Relaxed structures from a DFT study of interstitial H near the interface of amorphous Al2O3 on amorphous InGaZnO4

They can include metastable forms and reference structures, such as a clean host or a free molecule. Learned potentials proposed many of the starting structures, and made any amorphous part.

A periodic cell (Al52Ga20HIn20O158Zn20, net moment 1 μB), relaxed in HSE06:
271
Lattice="11 0 0 0 11 0 0 0 25.6374" pbc="T T T"
O 7.578 9.475 0.215
O 0.259 9.913 0.226
Ga 8.299 3.764 0.312
In 2.581 3.962 0.5
O 5.69 7.199 0.629
Zn 6.92 0.238 0.671
Zn 3.538 0.557 0.674
Ga 5.684 5.316 1.075
O 8.98 5.339 1.073
In 3.572 7.529 1.068
O 1.387 7.717 1.11
In 9.405 9.079 1.056
O 5.839 3.229 1.174
In 10.956 6.138 1.155
O 3.833 5.408 1.286
O 3.057 2.219 1.641
O 9.081 2.692 1.613
Zn 10.993 2.89 1.629
O 3.337 9.817 1.582
O 0.385 0.958 1.726
Zn 1.458 9.648 1.822
O 0.933 4.48 2.181
O 5.811 0.302 2.328
O 9.662 7.538 2.521
O 8.799 10.572 2.481
Ga 5.811 2.123 2.579
O 6.38 5.569 2.857
Zn 8.446 5.807 2.934
Ga 10.366 0.294 3.089
O 4.292 7.706 3.073
Ga 2.845 2.035 3.443
Zn 8.86 2.861 3.527
O 0.409 9.726 3.489
In 4.278 9.887 3.464
O 1.071 6.718 3.708
O 7.163 2.071 3.829
O 4.599 2.682 3.893
Zn 4.997 4.691 3.996
Ga 1.356 4.874 3.977
Ga 10.749 7.976 3.958
O 2.922 0.363 4.137
In 7.378 10.923 4.141
O 9.323 4.558 4.252
Zn 2.885 7.126 4.274
In 6.025 7.335 4.284
O 1.628 3.011 4.36
O 6.033 9.389 4.405
O 10.113 1.459 4.488
O 3.215 5.19 4.604
O 7.907 6.908 5.007
Zn 1.619 10.188 5.017
O 2.983 8.841 5.134
Ga 5.695 2.422 5.517
O 6.165 4.223 5.548
O 8.732 10.087 5.524
Zn 0.143 2.972 5.689
O 10.635 8.139 5.754
O 6.528 0.877 5.939
O 0.862 4.929 5.899
In 8.274 5.011 5.952
O 5.079 6.842 6.133
In 2.79 4.103 6.441
In 9.78 0.553 6.492
O 4.125 2.388 6.628
In 8.646 8.239 6.573
Zn 0.277 6.559 6.728
O 0.867 10.776 6.726
In 3.888 8.302 6.934
Zn 2.714 0.949 7.106
O 9.737 2.625 7.051
O 1.506 2.59 7.223
O 4.194 10.39 7.329
Zn 5.686 5.406 7.364
O 9.394 6.321 7.377
O 1.743 7.693 7.611
In 6.37 10.81 7.675
O 7.443 4.437 7.784
O 7.08 8.824 7.873
Ga 0.846 9.319 7.885
O 8.42 0.447 8.146
O 4.024 4.541 8.131
In 8.066 2.564 8.515
Ga 4.385 2.656 8.58
O 10.162 9.105 8.641
O 6.062 1.854 8.675
In 0.201 3.043 8.816
Zn 8.567 5.517 9.013
O 4.205 8.301 9.035
O 3.295 1.131 9.1
Ga 3.884 10.201 9.215
O 5.955 6.084 9.322
O 1.975 9.75 9.361
O 10.932 1.125 9.57
Zn 2.255 7.618 9.582
O 9.396 3.794 9.683
In 6.298 8.106 9.682
O 5.648 10.344 9.938
O 1.612 3.922 10.049
In 9.341 10.931 9.973
Zn 1.629 0.504 10.113
Ga 4.529 5.22 10.092
Ga 10.077 7.983 10.135
O 8.468 7.058 10.259
O 4.431 3.36 10.387
O 0.524 6.953 10.44
Zn 6.107 1.238 10.576
O 8.053 1.494 10.612
O 3.207 6.398 10.743
Ga 2.792 3.011 11.215
O 9.819 9.42 11.338
In 1.112 5.318 11.628
O 2.125 1.393 11.711
In 9.128 2.815 11.767
O 3.425 9.292 11.871
O 5.192 5.589 11.998
Ga 4.19 7.441 11.978
O 5.913 8.236 12.007
H 6.1 5.277 12.134
Zn 8.331 6.379 12.077
O 5.23 1.188 12.267
O 10.829 3.717 12.31
Zn 5.056 10.269 12.337
O 7.997 4.588 12.416
O 2.67 4.2 12.59
O 10.11 1.04 12.832
Ga 0.934 1.234 13.084
Ga 9.896 9.104 13.16
O 8.431 7.855 13.299
Ga 2.33 9.094 13.358
O 3.28 7.286 13.534
O 0.579 8.306 13.479
Zn 4.151 4.77 13.575
Ga 5.916 2.037 13.692
O 7.774 2.214 13.732
O 0.448 5.655 13.655
Ga 6.711 8.366 13.775
O 1.585 10.741 13.933
O 6.269 10.128 14.043
O 5.836 3.842 14.06
Al 0.036 4.001 14.093
Al 7.725 4.064 14.098
O 0.968 2.514 14.353
Al 0.623 6.997 14.694
O 9.541 9.985 14.704
In 9.3 1.103 14.822
O 9.409 3.78 14.876
O 7.487 5.596 15.052
O 3.145 9.207 15.12
O 5.754 7.571 15.236
Al 3.65 7.482 15.347
O 5.312 1.429 15.368
O 4.127 5.681 15.406
Al 6.181 10.9 15.637
O 1.976 6.754 15.749
O 10.216 7.245 15.706
Al 1.989 10.428 15.675
O 3.081 3.405 15.833
Al 5.841 5.676 15.838
Al 1.404 2.519 16.094
O 0.668 4.269 16.081
Al 2.439 5.043 16.131
Al 8.638 6.507 16.111
O 7.795 0.349 16.206
Al 9.857 8.982 16.159
O 2.255 1.002 16.323
Al 4.606 2.748 16.418
O 8.185 8.261 16.384
O 0.525 9.644 16.39
O 10.537 1.88 16.501
Al 9.816 3.572 16.696
O 5.764 4.086 16.785
O 5.538 9.736 16.784
Al 6.512 8.207 16.941
O 8.928 5.135 17.219
O 8.08 2.804 17.273
O 3.962 7.657 17.31
O 6.672 6.378 17.373
Al 7.285 4.315 17.65
O 2.756 10.168 17.7
Al 7.882 1.144 17.781
O 4.303 1.939 17.937
O 2.511 5.211 17.89
Al 4.21 9.304 17.857
O 1.544 2.588 18.066
Al 1.021 9.584 18.095
Al 2.643 1.062 18.154
Al 2.739 6.875 18.361
O 10.325 3.516 18.516
O 10.182 9.093 18.511
Al 10.885 1.785 18.629
O 1.381 7.95 18.587
O 6.478 0.522 18.654
O 9.322 0.798 18.738
Al 1.145 4.301 18.671
O 6.716 8.485 18.72
O 0.876 0.207 18.828
O 0.113 5.75 18.899
Al 9.455 5.054 19.225
Al 7.2 6.78 19.163
O 8.94 6.842 19.324
Al 10.696 7.438 19.274
O 7.466 4.748 19.351
Al 5.118 1.507 19.482
O 4.547 9.346 19.64
Al 9.48 10.293 19.641
Al 6.374 9.961 19.805
O 3.343 0.887 19.89
O 3.467 6.734 19.965
O 0.449 1.919 20.438
O 1.869 4.247 20.364
O 5.948 6.386 20.364
O 5.986 2.803 20.458
O 7.997 10.159 20.498
Al 0.969 0.205 20.715
Al 6.147 4.623 20.808
Al 4.847 7.764 20.755
O 2.058 9.764 20.844
O 5.569 0.353 20.885
O 9.765 4.717 20.95
O 0.101 7.483 21
Al 3.75 10.468 20.952
Al 2.946 5.475 21.077
O 10.444 10.366 21.069
Al 1.286 2.997 21.487
O 6.202 8.787 21.452
O 4.37 4.566 21.646
Al 6.597 1.665 21.824
Al 0.051 5.789 21.815
Al 1.655 8.182 21.774
O 3.609 8.265 22.004
Al 7.59 9.624 22.134
O 1.818 6.294 22.156
O 8.258 2.352 22.252
O 7.182 4.859 22.313
Al 8.869 4.21 22.402
O 0.99 0.478 22.523
O 2.68 2.459 22.508
O 0.428 3.983 22.639
O 3.857 10.942 22.755
Al 4.137 3.36 22.924
Al 10.6 10.247 22.865
O 6.986 0.109 22.998
O 9.056 9.082 22.981
O 5.601 2.39 23.128
O 9.778 5.95 23.084
Al 2.456 0.854 23.306
O 0.76 8.868 23.268
O 5.031 6.466 23.573
Al 4.145 7.93 23.632
Al 6.573 5.769 23.717
Al 5.346 10.851 23.729
Al 9.276 7.471 23.762
Al 8.7 1.737 23.871
O 9.987 0.536 24.167
O 9.307 3.553 24.199
O 7.577 7.175 24.184
O 5.364 9.143 24.235
Al 0.096 3.928 24.333
O 4.059 3.48 24.684
O 2.827 8.061 24.758
O 2.132 0.535 24.961
Al 5.711 2.649 25.028
Al 1.037 8.403 25.007
O 6.687 4.622 25.104
O 5.189 0.818 25.22
O 7.499 1.965 25.176
O 0.998 5.129 25.218
O 10.266 7.669 25.22
Al 6.555 8.232 25.187
O 0.559 2.565 25.333
Al 0.426 0.742 25.498

A periodic cell (Al104Ga40HIn40O316Zn40, charge -1), relaxed in HSE06:
541
Lattice="11 11 0 -11 11 0 0 0 25.6374" pbc="T T T"
O -3.424 9.457 0.215
O 7.578 9.464 0.23
O 0.263 9.894 0.212
O 0.255 20.91 0.242
Ga -2.714 3.734 0.311
Ga -2.689 14.744 0.285
In 2.578 3.952 0.496
In 2.582 14.941 0.473
O -5.303 7.185 0.631
O 5.702 7.19 0.642
Zn 6.862 11.213 0.635
Zn -4.079 11.223 0.66
Zn -7.462 11.547 0.666
Zn 3.567 11.532 0.679
In -7.423 7.513 1.049
In -1.593 9.065 1.04
O -2.004 16.317 1.047
O -2.034 5.313 1.077
In -0.061 6.122 1.138
In 3.576 7.519 1.075
O 1.38 7.693 1.11
Ga -5.312 16.309 1.066
Ga 5.68 16.298 1.061
In -0.036 17.129 1.14
O 1.394 18.712 1.104
In -1.597 20.078 1.071
O -5.171 14.22 1.167
O 5.846 14.217 1.169
O 3.836 5.394 1.293
O 3.829 16.393 1.264
O -1.935 2.672 1.626
Zn -0.027 2.881 1.635
O -7.662 9.815 1.583
O 3.328 9.776 1.563
O -7.953 13.206 1.637
O 3.059 13.211 1.622
O -1.924 13.678 1.602
Zn -0.013 13.871 1.599
O 0.375 0.951 1.748
O 0.38 11.944 1.705
Zn -9.538 9.639 1.824
Zn 1.456 9.636 1.812
O 0.904 4.474 2.184
O 5.694 11.29 2.232
O 0.918 15.454 2.162
O -5.184 11.288 2.326
O -1.333 7.521 2.506
O -2.206 10.562 2.462
O -1.352 18.511 2.513
O 8.817 10.524 2.557
Ga -5.196 13.11 2.564
Ga 5.799 13.079 2.555
O -4.629 5.556 2.848
Zn -2.562 5.781 2.935
O -4.611 16.565 2.851
Zn -2.561 16.776 2.894
O -6.711 7.696 3.051
O 4.323 7.7 3.073
Ga -0.639 11.284 3.068
Ga 10.381 11.282 3.131
In 4.292 9.885 3.433
Ga -8.166 13.013 3.436
Ga 2.855 13.017 3.42
Zn -2.166 2.813 3.539
O 0.403 9.722 3.473
In -6.74 9.869 3.469
Zn -2.147 13.853 3.511
O 0.414 20.696 3.487
O 1.093 6.718 3.72
O 1.074 17.691 3.654
O 7.152 12.972 3.804
O -3.844 13.066 3.813
Ga -0.235 7.967 3.931
O -6.41 13.664 3.872
O 4.611 13.651 3.88
Ga 1.358 15.851 3.939
Ga -0.25 18.938 3.938
Ga 1.335 4.87 3.97
Zn -6.016 15.691 3.963
Zn 5.011 15.652 3.985
In -3.637 10.913 4.112
O -8.105 11.34 4.138
O 2.904 11.338 4.088
O -1.715 15.557 4.236
Zn 2.88 18.099 4.24
O -1.711 4.516 4.259
Zn 2.929 7.098 4.289
In -4.99 7.318 4.258
In 6.053 7.358 4.29
In 7.47 10.897 4.258
O 1.642 13.989 4.346
O 1.617 2.993 4.351
O -4.975 9.374 4.39
O 6.065 9.419 4.364
O -0.912 1.429 4.534
O -0.894 12.453 4.461
O 3.219 16.168 4.541
O 3.194 5.149 4.561
O -3.106 6.891 4.964
Zn -9.401 10.14 5.029
Zn 1.615 10.186 5.016
O -8.022 8.807 5.11
O 2.971 8.841 5.097
O -3.102 17.931 5.071
O -2.276 10.081 5.482
Ga -5.317 13.408 5.496
Ga 5.7 13.381 5.522
O -4.866 15.218 5.524
O 6.192 15.176 5.516
Zn 0.092 2.912 5.651
O -0.398 8.119 5.718
O 8.799 10.095 5.662
Zn 0.135 13.944 5.667
O -0.337 19.08 5.722
O 0.855 15.899 5.845
O 0.824 4.9 5.884
In -2.761 5.009 5.945
O -4.454 11.875 5.92
In -2.734 16.017 5.95
O 4.977 6.848 6.042
O 6.614 11.893 6.01
O -5.925 6.814 6.104
In 2.751 4.019 6.368
In 2.78 15.045 6.354
In -2.37 8.232 6.526
In -1.246 11.54 6.469
O -6.887 13.313 6.574
O 4.116 13.339 6.56
Zn 0.272 6.558 6.704
O -10.129 10.71 6.744
O 0.792 10.747 6.695
In 9.811 11.511 6.725
Zn 0.298 17.516 6.719
In -2.272 19.224 6.676
In -7.118 8.263 6.918
In 3.863 8.341 6.91
O -1.268 13.589 7.019
O -1.282 2.6 7.079
Zn -8.282 11.901 7.074
Zn 2.722 11.953 7.109
O 1.468 2.518 7.169
O 1.483 13.552 7.182
O -1.624 6.334 7.346
O -6.835 10.357 7.272
O 4.103 10.437 7.274
Zn -5.401 16.37 7.263
Zn -5.366 5.394 7.396
O -1.573 17.241 7.361
O 1.689 7.727 7.595
O 1.787 18.642 7.586
In -4.644 10.811 7.65
O -3.561 15.396 7.75
O -3.565 4.474 7.784
O -3.958 8.807 7.773
O 7.026 8.823 7.78
In 6.419 10.854 7.755
Ga 0.792 9.34 7.911
Ga 0.837 20.237 7.892
O 3.955 4.479 8.008
O 3.968 15.518 7.989
O -2.578 11.421 8.136
O 8.457 11.435 8.374
In -2.927 13.543 8.487
In 8.07 13.599 8.538
Ga -6.619 13.67 8.537
Ga 4.372 13.745 8.535
O -0.863 19.874 8.474
O -4.937 12.867 8.642
O 6.062 12.982 8.617
O -0.887 9.101 8.667
In 0.239 3.048 8.797
In 0.235 14.021 8.816
Zn -2.45 5.572 8.997
O -6.795 8.308 9.017
O 4.166 8.359 8.981
Zn -2.459 16.479 9.004
O 5.845 6.094 9.09
O -7.687 12.11 9.06
O 3.285 12.228 9.107
Ga -7.12 10.193 9.168
Ga 3.863 10.254 9.166
O -5.088 6.108 9.293
O -9.036 9.728 9.339
O 1.95 9.8 9.34
O -0.046 1.082 9.444
O -1.547 3.868 9.63
Zn 2.206 7.653 9.566
In -4.705 8.146 9.623
In 6.279 8.078 9.562
O -0.036 12.1 9.551
O -1.585 14.76 9.63
Zn 2.251 18.585 9.578
O 5.629 10.527 9.748
O -5.305 10.366 9.778
O 1.635 3.915 10.023
In -1.638 10.934 9.974
O 1.658 14.936 9.995
Ga 4.574 5.27 10.131
Zn -9.348 11.508 10.067
Ga -1.046 18.915 10.084
O -2.704 7.109 10.223
Ga -1.035 7.947 10.166
Zn 1.659 11.52 10.176
O -2.677 18.019 10.191
O -6.555 14.39 10.322
O 0.437 6.941 10.395
In 9.374 11.201 10.403
O 4.508 14.436 10.378
Ga 4.699 16.298 10.394
O 0.479 17.955 10.399
Zn -4.881 12.232 10.546
Zn 6.016 12.372 10.531
O -2.927 12.488 10.599
O 3.122 6.418 10.696
O 7.972 12.731 10.651
O 3.223 17.443 10.78
Ga 2.831 3.04 11.205
Ga 2.835 14.048 11.169
O -1.257 9.407 11.336
O -1.189 20.387 11.255
In 1.201 5.365 11.609
O 5.886 8.457 11.59
In 1.197 16.371 11.598
In -1.829 3.045 11.705
O -8.847 12.408 11.662
O 2.157 12.456 11.735
In -1.86 13.866 11.733
O 5.343 5.82 11.768
O 3.393 9.357 11.825
Ga 4.264 7.481 11.878
O -7.591 9.365 11.863
O -5.564 5.933 12.05
Zn -3.491 6.361 11.989
Ga -6.757 7.524 12.002
O -5.083 8.48 11.987
Zn -3.544 17.315 11.991
O -0.084 14.73 12.182
O -0.035 3.693 12.288
Zn 5.143 10.206 12.282
O 5.289 12.129 12.268
O -5.723 12.223 12.253
O -2.906 4.624 12.449
Zn -5.988 10.338 12.433
O -2.867 15.569 12.439
O -0.906 1.024 12.515
O 2.838 15.287 12.496
O 2.806 4.248 12.557
O -0.852 12.152 12.844
Ga 0.899 1.242 12.977
Ga -1.173 8.961 13.132
Ga 0.974 12.294 13.122
Ga -1.145 19.946 13.073
O -2.683 7.786 13.246
O -2.565 18.799 13.209
Zn 4.396 4.953 13.349
Ga -8.7 9.108 13.336
Ga 2.365 9.118 13.34
H 6.205 6.785 13.373
O 0.584 8.306 13.441
O 0.584 19.258 13.441
O 3.408 7.372 13.498
Zn 4.349 15.883 13.456
O 3.287 18.362 13.535
O 0.548 5.643 13.629
Ga 5.959 12.996 13.687
Ga -5.053 13.075 13.702
O 0.63 16.586 13.686
Ga -4.296 8.46 13.802
O -3.198 13.225 13.816
O 7.82 13.191 13.771
Ga 6.719 8.186 13.86
O -9.493 10.747 13.884
O 1.57 10.763 13.935
Al -0.001 14.992 13.93
O 5.869 14.795 14.013
O -5.119 14.874 14.011
Al 0.065 4.014 14.085
Al -3.268 4.073 14.082
O 6.244 9.963 14.07
O -4.747 10.205 14.1
Al -3.241 15.102 14.098
O 0.868 2.433 14.33
O 1.018 13.629 14.362
O -1.503 9.946 14.628
O 9.569 9.994 14.564
Al 0.653 6.999 14.654
Al 0.662 17.967 14.677
O -1.578 3.834 14.85
In -1.697 12.077 14.818
In 9.307 12.078 14.768
O -1.514 14.883 14.872
O -3.553 5.588 15.059
O -7.908 9.241 15.121
O 3.116 9.213 15.138
O -5.255 7.626 15.245
O -3.523 16.555 15.165
Al -7.35 7.518 15.344
O 4.131 5.664 15.355
Al 3.693 7.492 15.353
O 5.339 12.383 15.356
O -5.672 12.479 15.385
O 4.145 16.702 15.359
O 5.698 7.58 15.518
O -0.789 7.242 15.625
Al -9.092 10.44 15.632
Al 6.18 10.826 15.625
O -0.784 18.239 15.628
O 1.996 6.763 15.713
Al 1.956 10.43 15.673
Al -4.813 10.959 15.695
O 3.055 3.375 15.832
O 1.993 17.762 15.771
Al -5.171 5.704 15.866
O 3.096 14.399 15.856
Al -5.188 16.717 15.913
O 0.671 4.254 16.019
Al -1.166 19.983 16.012
Al 1.39 2.509 16.066
Al 2.472 5.042 16.068
Al -2.354 6.491 16.052
Al -1.167 8.976 16.089
Al 1.405 13.537 16.124
Al 2.501 16.05 16.137
Al -2.329 17.486 16.128
O -3.175 11.335 16.246
O 7.811 11.286 16.185
O -8.786 11.984 16.313
O 2.242 12.003 16.316
O -2.813 8.239 16.375
O 8.206 8.254 16.388
O 0.472 9.664 16.392
O -0.468 12.888 16.439
Al 4.623 13.722 16.395
Al -6.407 13.776 16.432
O 0.729 15.269 16.399
O 0.457 20.66 16.392
O -0.499 1.869 16.463
Al -1.202 3.565 16.66
Al -1.148 14.586 16.703
O -5.462 9.772 16.813
O -5.272 15.113 16.84
O 5.758 15.084 16.768
Al -4.493 8.227 16.944
O 5.548 9.76 16.872
Al 6.539 8.211 17.022
O -2.084 5.139 17.198
O -2.922 13.841 17.248
O 8.07 13.789 17.236
O -7.023 7.686 17.299
O -2.016 16.15 17.267
O -4.366 6.395 17.389
O 3.905 7.658 17.352
O -4.272 17.346 17.474
Al -3.719 4.301 17.628
O -8.275 10.17 17.724
O 2.718 10.17 17.714
Al 7.893 12.121 17.745
Al -3.706 15.367 17.651
O 2.487 5.205 17.848
Al -3.096 12.189 17.793
Al -6.809 9.332 17.855
Al 4.173 9.3 17.862
O -6.724 12.922 17.933
O 4.32 12.911 17.917
O 2.617 16.226 17.9
O 1.518 2.579 18.051
Al 0.975 9.581 18.102
Al -8.382 12.047 18.148
Al 2.653 12.049 18.149
O 1.551 13.533 18.115
Al 0.983 20.578 18.102
Al 2.697 6.862 18.361
Al 2.762 17.894 18.352
O -0.69 3.513 18.486
O -0.682 14.486 18.548
Al 1.146 15.321 18.511
Al -0.128 1.785 18.634
Al 1.142 4.295 18.65
O 1.348 7.945 18.588
O -0.834 9.089 18.557
O 1.393 18.948 18.581
O -0.788 20.086 18.615
O -4.261 8.503 18.724
O 6.509 11.53 18.671
O -4.511 11.559 18.661
O 9.319 11.793 18.736
Al -0.094 12.792 18.72
O 6.765 8.48 18.781
O -10.137 11.211 18.835
O -1.672 11.828 18.768
O 0.109 5.741 18.904
O 0.845 11.18 18.878
O 0.132 16.752 18.895
Al -3.802 6.787 19.149
Al -1.553 5.044 19.213
Al -1.515 16.036 19.239
Al -3.765 17.766 19.219
O -3.538 4.733 19.332
O -2.066 6.826 19.333
Al -0.322 7.435 19.285
Al -0.288 18.433 19.301
O -3.515 15.721 19.388
O -2.035 17.823 19.397
Al -5.898 12.512 19.478
Al 5.133 12.502 19.466
O 4.553 9.339 19.648
O -6.444 9.359 19.637
Al -1.514 10.311 19.655
Al 9.479 10.301 19.667
Al -4.619 9.98 19.794
Al 6.383 9.969 19.812
O -7.672 11.889 19.901
O 3.359 11.878 19.879
O 3.452 6.722 19.96
O 3.483 17.765 19.963
O 1.872 15.259 20.307
O 0.437 1.923 20.44
O 1.874 4.235 20.351
O -5.038 6.39 20.364
O 5.95 6.381 20.391
O 5.99 13.8 20.449
O -3.006 10.186 20.507
O 7.995 10.175 20.526
O 0.452 12.893 20.504
O -5.038 13.802 20.467
Al -6.141 7.774 20.748
Al 4.843 7.759 20.749
Al -10.034 11.209 20.718
Al 0.964 11.175 20.753
Al -4.843 15.615 20.802
Al 6.153 15.621 20.788
O -1.238 4.699 20.941
O 2.07 9.746 20.864
O -8.948 9.765 20.855
Al 3.755 10.47 20.94
O -5.437 11.354 20.888
O 5.574 11.354 20.89
O 0.098 7.466 21.01
Al -7.255 10.464 20.954
O -1.206 15.695 20.969
Al 2.95 16.472 21.029
O 0.121 18.471 21.026
Al 2.946 5.464 21.072
O -0.568 10.351 21.101
O -0.565 21.393 21.098
Al 1.324 14.028 21.447
Al 1.289 2.992 21.481
O -4.79 8.789 21.457
O 6.193 8.788 21.48
O 4.373 15.566 21.623
O 4.371 4.569 21.656
Al 0.047 5.771 21.806
Al 1.66 8.154 21.778
Al -4.413 12.662 21.813
Al 6.602 12.665 21.809
Al 0.084 16.772 21.823
Al 1.67 19.176 21.775
O 3.608 8.215 22.016
O -7.375 8.29 22.002
Al -3.405 9.625 22.131
Al 7.594 9.616 22.145
O 1.811 6.263 22.158
O -2.75 13.339 22.239
O 8.264 13.341 22.247
O 1.858 17.292 22.151
O -3.815 4.847 22.303
O -3.811 15.848 22.318
Al -2.129 4.191 22.394
Al -2.133 15.19 22.389
O -10.008 11.488 22.532
O 2.695 13.434 22.481
O -8.319 13.462 22.514
O 0.417 3.961 22.637
O 0.997 11.42 22.566
O 0.495 14.998 22.637
O 3.859 10.92 22.746
O -7.141 10.946 22.763
Al -0.4 10.215 22.885
Al -6.861 14.36 22.923
Al 4.14 14.356 22.895
Al -0.394 21.248 22.875
O -1.951 9.065 22.993
O 9.062 9.073 22.994
O -4.005 11.109 23.008
O 6.999 11.107 23.011
O -1.222 5.927 23.084
O -5.399 13.385 23.133
O 5.613 13.401 23.112
O -1.193 16.936 23.102
O 0.751 8.821 23.275
Al 2.467 11.843 23.308
Al -8.542 11.857 23.311
O 0.768 19.871 23.278
O 5.041 6.447 23.622
O -5.964 6.465 23.581
Al -6.851 7.928 23.623
Al 4.152 7.908 23.64
Al -4.427 5.754 23.703
Al -5.651 10.844 23.726
Al 5.349 10.83 23.705
Al -4.413 16.758 23.719
Al -1.723 7.45 23.754
Al -1.708 18.46 23.762
Al -2.312 12.708 23.852
Al 8.688 12.714 23.865
O -1.698 3.534 24.206
O -3.419 7.152 24.185
O -5.633 9.138 24.239
O 5.368 9.131 24.245
O -1.023 11.516 24.176
O 9.986 11.528 24.183
O -1.68 14.53 24.175
O -3.408 18.162 24.19
Al 0.088 3.91 24.33
Al 0.105 14.926 24.312
O -6.943 14.47 24.688
O 4.058 14.475 24.661
O 2.832 8.038 24.765
O 2.833 19.061 24.754
Al 1.043 8.374 25.007
O -8.874 11.529 24.966
O 2.152 11.531 24.97
Al -5.288 13.641 25.023
Al 5.71 13.649 25.006
Al 1.04 19.403 25.008
O -4.321 4.605 25.092
O -4.302 15.609 25.106
O 0.995 5.112 25.215
O -0.741 7.646 25.221
Al -4.444 8.213 25.178
Al 6.562 8.215 25.188
O -5.806 11.808 25.223
O 5.18 11.818 25.177
O -3.499 12.958 25.169
O 7.493 12.953 25.175
O 1.004 16.121 25.213
O -0.73 18.669 25.23
O 0.555 2.557 25.348
O 0.567 13.557 25.312
Al 0.421 0.737 25.509
Al 0.436 11.729 25.477
